Relaxed point defects in Cd2SnGeAs4 (I-4)

Each is one defect in a periodic cell, named by the atoms that it adds and removes. Nearby atoms may have rearranged, and its site needn't be the most stable one. Unless it was free, the lattice is the bulk crystal's, which may come from another functional.

One interstitial Fe atom (As24Cd12FeGe6Sn6, charge +4, atomic moments summing to 3.6 μB), relaxed in r2SCAN+rVV10:
49
Lattice="3.0169 -9.0506 -5.807 3.0169 9.0506 -5.807 9.0506 -3.0169 5.807" pbc="T T T"
Cd 6.167 -3.026 -8.762
As 4.433 -4.616 -7.389
As 7.611 -1.374 -7.354
As 4.464 1.435 -7.32
Cd 9.054 -2.995 -5.882
Sn 6.027 0.002 -5.798
Cd 9.036 2.997 -5.819
Sn 6.087 -6.004 -5.719
Cd 3.032 -3.008 -5.713
As 10.627 -1.58 -4.359
As 4.612 -7.592 -4.264
As 13.412 -4.485 -4.296
As 7.457 -4.322 -4.299
As 4.634 -1.573 -4.269
As 7.436 1.596 -4.312
As 4.647 4.402 -4.344
Cd 9.019 -0.015 -2.965
Ge 6.047 -9.039 -2.913
Cd 3.02 -6.001 -2.884
Cd 8.915 -6.015 -2.92
Fe 12.082 -6.005 -2.869
Ge 12.051 -2.903 -2.916
Cd 3.004 -0.038 -2.868
Ge 6.02 2.997 -2.92
Ge 12.089 3.004 -2.884
Ge 6.024 -2.982 -2.838
As 10.658 -4.419 -1.575
As 10.658 1.533 -1.593
As 7.442 4.446 -1.583
As 10.623 -10.525 -1.472
As 7.464 -7.648 -1.51
As 4.617 -4.43 -1.512
As 1.45 -1.645 -1.492
As 7.496 -1.568 -1.49
As 4.561 1.64 -1.535
Sn 9.053 2.987 -0.185
Sn 9.069 -9.033 0.005
Sn 3.061 -3.023 0.024
Cd 0.102 -0.006 0.002
Cd 5.968 0.038 -0.019
Cd 12.054 -0.001 -0.012
Sn 8.969 -3.027 0.089
As 10.474 -7.457 1.518
As 7.619 -4.68 1.533
As 10.514 -1.466 1.496
As 4.452 -1.407 1.528
As 7.715 1.461 1.565
Cd 6.05 -3.013 2.871
Ge 9.064 -0.139 2.927

One interstitial Fe atom (As24Cd12FeGe6Sn6, atomic moments summing to 2.2 μB), loosely relaxed in r2SCAN+rVV10:
49
Lattice="3.0169 -9.0506 -5.807 3.0169 9.0506 -5.807 9.0506 -3.0169 5.807" pbc="T T T"
Cd 6 -3.097 -8.738
Ge 8.959 -0.001 -8.701
Cd 6.009 3.037 -8.667
As 4.363 -4.673 -7.383
As 7.568 -1.469 -7.338
As 4.44 1.377 -7.338
Sn 5.988 -6.062 -5.879
Cd 9.069 -3.046 -5.861
Cd 3.039 -3.056 -5.823
Sn 6.003 -0.054 -5.82
Cd 3.078 3.03 -5.825
Sn 12.14 -0.15 -5.659
Cd 3.197 8.803 -5.714
As 7.327 -4.372 -4.389
As 7.467 1.598 -4.415
As 4.576 -7.596 -4.294
As 13.446 -4.471 -4.275
As 4.52 -1.544 -4.272
As 4.678 4.473 -4.34
As 10.558 -1.629 -4.226
Ge 6.036 2.996 -2.991
Fe 9.547 -9.092 -2.864
Cd 8.959 -5.773 -2.94
Ge 5.945 -3.003 -2.938
Ge 12.029 -3.035 -2.902
Cd 8.967 0.034 -2.911
Cd 2.874 0.073 -2.94
Cd 9.104 5.969 -2.847
As 7.701 -7.846 -1.653
As 4.569 1.602 -1.608
As 10.669 1.567 -1.564
As 7.448 4.386 -1.561
As 4.689 -4.511 -1.512
As 10.636 -4.417 -1.464
As 1.545 -1.721 -1.526
As 7.405 -1.61 -1.546
As 10.706 -10.632 -1.34
Cd 6.25 -6.143 -0.124
Cd 6.052 0.088 -0.091
Sn 9.105 3.019 -0.083
Sn 9.015 -2.98 -0.022
Sn 3.236 -2.99 0.068
As 7.485 1.666 1.446
As 10.478 -7.465 1.525
As 7.652 -4.618 1.49
As 10.387 -1.333 1.45
As 4.625 -1.233 1.688
Ge 8.913 -0.023 2.848
Ge 9.073 -6.036 2.88

One interstitial Fe atom (As24Cd12FeGe6Sn6, charge -2, atomic moments summing to 2.1 μB), loosely relaxed in r2SCAN+rVV10:
49
Lattice="3.0169 -9.0506 -5.807 3.0169 9.0506 -5.807 9.0506 -3.0169 5.807" pbc="T T T"
Cd 6.074 0.039 -11.504
Ge 9.071 0.008 -8.679
Cd 6.095 -3.1 -8.568
As 4.466 -4.749 -7.338
As 7.683 -1.429 -7.251
As 4.467 1.417 -7.291
Sn 6.103 -6.082 -5.869
Cd 9.164 -3.028 -5.756
Sn 6.052 -0.001 -5.793
Cd 3.213 -3.14 -5.749
Sn 12.1 -0.104 -5.726
As 4.592 4.473 -4.377
As 7.674 -4.641 -4.27
As 7.457 1.611 -4.294
As 4.678 -7.563 -4.22
As 4.687 -1.593 -4.245
As 13.581 -4.456 -4.15
As 10.65 -1.585 -4.142
Cd 2.76 -0.204 -3.128
Ge 6.157 -3.094 -3.017
Ge 5.956 3.012 -3.002
Cd 3.029 -5.994 -2.853
Ge 12.036 2.967 -2.868
Ge 12.103 -3.052 -2.846
Cd 8.983 0.031 -2.798
Cd 9.14 -6.033 -2.517
As 4.42 1.349 -1.776
As 7.547 4.532 -1.619
As 4.662 -4.391 -1.53
As 7.47 -1.681 -1.482
As 1.361 -1.639 -1.459
As 10.725 -10.445 -1.447
As 7.472 -7.705 -1.379
As 10.615 1.597 -1.44
As 10.794 -4.429 -1.323
Fe 5.692 3.023 -0.674
Cd 5.991 -0.016 -0.141
Cd 6.037 -5.992 0.031
Sn 3.054 -3.008 -0.016
Sn 9.105 -3 0.045
Cd 12.022 -0.083 0.05
Sn 9.094 3.198 -0.017
As 7.087 2.01 1.096
As 10.461 -7.454 1.534
As 4.436 -1.37 1.501
As 7.658 -4.59 1.557
As 10.365 -1.376 1.6
Ge 8.806 0.224 2.747
Cd 6.11 -2.865 2.891

One interstitial Fe atom (As24Cd12FeGe6Sn6, charge -1, atomic moments summing to 1.5 μB), loosely relaxed in r2SCAN+rVV10:
49
Lattice="3.0169 -9.0506 -5.807 3.0169 9.0506 -5.807 9.0506 -3.0169 5.807" pbc="T T T"
Cd 6.03 -3.103 -8.763
Cd 6.011 3.055 -8.663
As 4.385 -4.659 -7.413
As 7.571 -1.413 -7.389
As 4.424 1.391 -7.345
Sn 5.969 -6.052 -5.887
Cd 9.061 -2.986 -5.904
Sn 5.995 -0.045 -5.841
Cd 3.044 3.057 -5.849
Sn 12.168 -0.182 -5.663
Cd 3.218 8.684 -5.672
As 7.362 -4.373 -4.421
As 7.445 1.597 -4.408
As 4.689 4.492 -4.4
As 4.526 -7.592 -4.339
As 13.405 -4.514 -4.273
As 4.529 -1.556 -4.284
As 10.546 -1.606 -4.229
Cd 8.972 -5.827 -2.978
Ge 5.974 -3.016 -2.956
Ge 6 3.011 -3.014
Ge 5.947 -8.97 -2.932
Ge 12.027 -3.029 -2.921
Cd 2.875 0.072 -2.938
Cd 8.974 0.058 -2.891
Cd 9.152 5.945 -2.796
Fe 9.499 -9.186 -2.561
As 7.649 -7.795 -1.633
As 1.559 -1.75 -1.558
As 4.563 1.61 -1.598
As 10.653 1.622 -1.573
As 7.407 4.417 -1.599
As 4.712 -4.518 -1.524
As 10.623 -4.422 -1.495
As 7.389 -1.586 -1.54
As 10.787 -10.709 -1.271
Cd 6.231 -6.158 -0.096
Sn 9.013 3.014 -0.095
Cd 12.084 -6.078 -0.041
Sn 9.013 -2.973 -0.044
Cd 6.034 0.1 -0.044
Sn 3.298 -2.941 0.061
As 10.398 -1.34 1.437
As 10.475 -7.468 1.511
As 7.642 -4.609 1.462
As 7.561 1.577 1.508
As 4.686 -1.209 1.79
Ge 9.07 -6.023 2.845
Ge 8.915 -0.04 2.853

One interstitial Fe atom (As24Cd12FeGe6Sn6, charge +1, atomic moments summing to 2.9 μB), loosely relaxed in r2SCAN+rVV10:
49
Lattice="3.0169 -9.0506 -5.807 3.0169 9.0506 -5.807 9.0506 -3.0169 5.807" pbc="T T T"
Ge 8.88 0.049 -8.755
Cd 6.045 -3.019 -8.744
As 4.453 1.41 -7.368
As 4.517 -4.621 -7.306
As 7.579 -1.415 -7.332
Cd 3.07 3.057 -5.878
Sn 6.086 -6.05 -5.814
Cd 3.051 -3.055 -5.792
Cd 9.035 -2.993 -5.833
Sn 6.001 -0.002 -5.828
Sn 12.065 0.025 -5.754
Cd 8.972 3.139 -5.711
As 4.526 -7.592 -4.398
As 7.495 -4.463 -4.294
As 13.427 -4.484 -4.288
As 4.659 -1.628 -4.285
As 10.654 -1.605 -4.302
As 7.439 1.561 -4.303
As 4.638 4.447 -4.306
Cd 3.014 -6.013 -2.927
Cd 9.074 -6.002 -2.852
Ge 6.084 -3.042 -2.918
Ge 12.061 -3.029 -2.913
Cd 3.077 -0.071 -2.875
Cd 9.057 -0.006 -2.916
Ge 6.03 2.992 -2.938
Ge 12.025 3.038 -2.895
Cd 9.021 6.001 -2.888
Fe 8.918 -8.914 -2.676
As 10.668 -10.384 -1.604
As 4.606 -4.415 -1.554
As 7.298 -7.594 -1.507
As 10.687 -4.448 -1.488
As 1.39 -1.59 -1.516
As 7.498 -1.628 -1.517
As 4.644 1.582 -1.511
As 10.603 1.612 -1.513
As 7.416 4.415 -1.519
Sn 3.015 -3.006 -0.029
Sn 9.105 -3.011 -0.005
Cd 6.075 -0.03 -0.024
Sn 8.979 2.997 0.001
Cd 11.95 5.985 -0.023
As 10.441 -7.419 1.54
As 7.652 -4.553 1.52
As 10.63 -1.482 1.462
As 4.386 -1.363 1.557
As 7.702 1.31 1.605
Ge 9.276 -0.072 2.872

One interstitial Fe atom (As24Cd12FeGe6Sn6, charge +3, atomic moments summing to 4.2 μB), relaxed in r2SCAN+rVV10:
49
Lattice="3.0169 -9.0506 -5.807 3.0169 9.0506 -5.807 9.0506 -3.0169 5.807" pbc="T T T"
Cd 6.182 -3.024 -8.752
As 4.437 -4.638 -7.396
As 7.639 -1.376 -7.348
As 4.461 1.426 -7.324
Cd 9.066 -3.002 -5.871
Sn 6.037 -0.001 -5.829
Sn 6.099 -6.028 -5.747
Cd 3.045 -3.027 -5.72
As 10.638 -1.572 -4.356
As 4.623 -7.599 -4.267
As 13.415 -4.496 -4.296
As 7.466 -4.356 -4.307
As 4.649 -1.576 -4.286
As 7.446 1.579 -4.325
As 4.654 4.413 -4.346
Cd 9.034 -0.004 -2.961
Ge 6.036 2.989 -2.956
Ge 6.064 -9.054 -2.941
Cd 3.034 -6.01 -2.882
Cd 8.942 -6.029 -2.92
Fe 12.083 -6.037 -2.885
Ge 6.034 -2.997 -2.877
Ge 12.064 -2.911 -2.94
Cd 3.021 -0.048 -2.878
As 10.682 -4.424 -1.575
As 10.686 1.536 -1.592
As 7.432 4.435 -1.582
As 10.646 -10.538 -1.476
As 7.472 -7.667 -1.522
As 4.648 -4.444 -1.517
As 1.453 -1.658 -1.508
As 7.499 -1.584 -1.513
As 4.587 1.63 -1.549
Sn 9.066 2.984 -0.21
Sn 9.081 -9.048 -0.025
Cd 6.045 -6.067 -0.021
Sn 3.071 -3.039 -0.018
Cd 0.12 -0.028 -0.005
Cd 5.971 0.004 -0.035
Cd 12.069 -0.008 -0.011
Sn 8.977 -3.043 0.052
As 10.483 -7.482 1.51
As 7.63 -4.675 1.526
As 10.52 -1.49 1.481
As 4.456 -1.439 1.519
As 7.724 1.443 1.542
Ge 9.086 -6.054 2.886
Cd 6.059 -3.03 2.876
Ge 9.076 -0.155 2.898
